Relaxed surfaces of As2S3O12 (P21/c)

Miller indices refer to the conventional cell with roughly a = 9.4 Å, b = 5.3 Å, c = 19.4 Å, beta = 91.9°. A slab's termination, or an adsorbate's site, needn't be the most stable one. Unless it was free, the lattice is the bulk crystal's, which may come from another functional.

A (001) slab (8 As, 48 O and 12 S atoms), relaxed in r2SCAN+rVV10:
68
Lattice="5.2008 0 0 0 9.3706 0 0 0 32.1408" pbc="T T F"
O 4.408 7.99 6.981
O 0.448 4.582 7.168
O 1.664 8.004 7.319
S 0.339 8.049 7.837
O 0.321 2.422 8.304
S 0.707 3.914 8.405
O 0.199 9.351 8.735
As 1.58 1.127 8.844
As 3.879 5.876 8.848
O 2.033 3.964 8.976
O 0.191 6.958 8.957
O 4.89 4.454 9.459
O 2.84 8.364 9.917
O 1.224 1.393 10.622
O 3.411 6.121 10.615
O 3.573 2.037 10.807
S 2.849 7.504 11.073
S 2.382 1.869 11.561
O 1.656 7.313 11.824
O 1.835 3.259 12.012
O 3.989 7.993 12.019
O 2.372 1.014 12.721
O 0.324 4.889 13.161
O 5.051 2.372 13.649
O 3.17 5.354 13.629
As 1.364 3.496 13.775
As 3.577 8.195 13.814
O 4.956 9.369 13.996
S 4.495 5.429 14.202
O 4.868 6.915 14.285
S 4.83 1.339 14.792
O 3.516 1.481 15.318
O 4.755 4.765 15.444
O 0.759 1.417 15.677
O 3.359 7.994 16.464
O 2.154 4.647 16.697
O 0.915 7.931 16.823
S 2.229 8.072 17.349
O 2.268 2.496 17.856
S 1.895 3.983 17.939
O 2.355 0.042 18.145
As 0.976 1.217 18.326
As 3.964 5.916 18.365
O 0.57 4.058 18.512
O 2.45 7.04 18.491
O 2.924 4.523 18.98
O 4.973 8.398 19.42
O 1.388 1.418 20.122
O 4.435 6.153 20.129
O 4.257 2.099 20.317
S 4.982 7.543 20.579
S 0.249 1.908 21.068
O 0.973 7.375 21.334
O 0.81 3.29 21.526
O 3.825 8.018 21.518
O 0.24 1.048 22.224
O 2.29 4.958 22.682
O 2.791 2.454 23.184
O 4.633 5.448 23.165
As 1.279 3.535 23.292
As 4.18 8.284 23.297
O 2.8 0.061 23.406
S 3.307 5.497 23.736
O 2.921 6.99 23.837
S 2.94 1.362 24.304
O 4.265 1.408 24.821
O 3.048 4.83 24.973
O 1.807 1.422 25.16
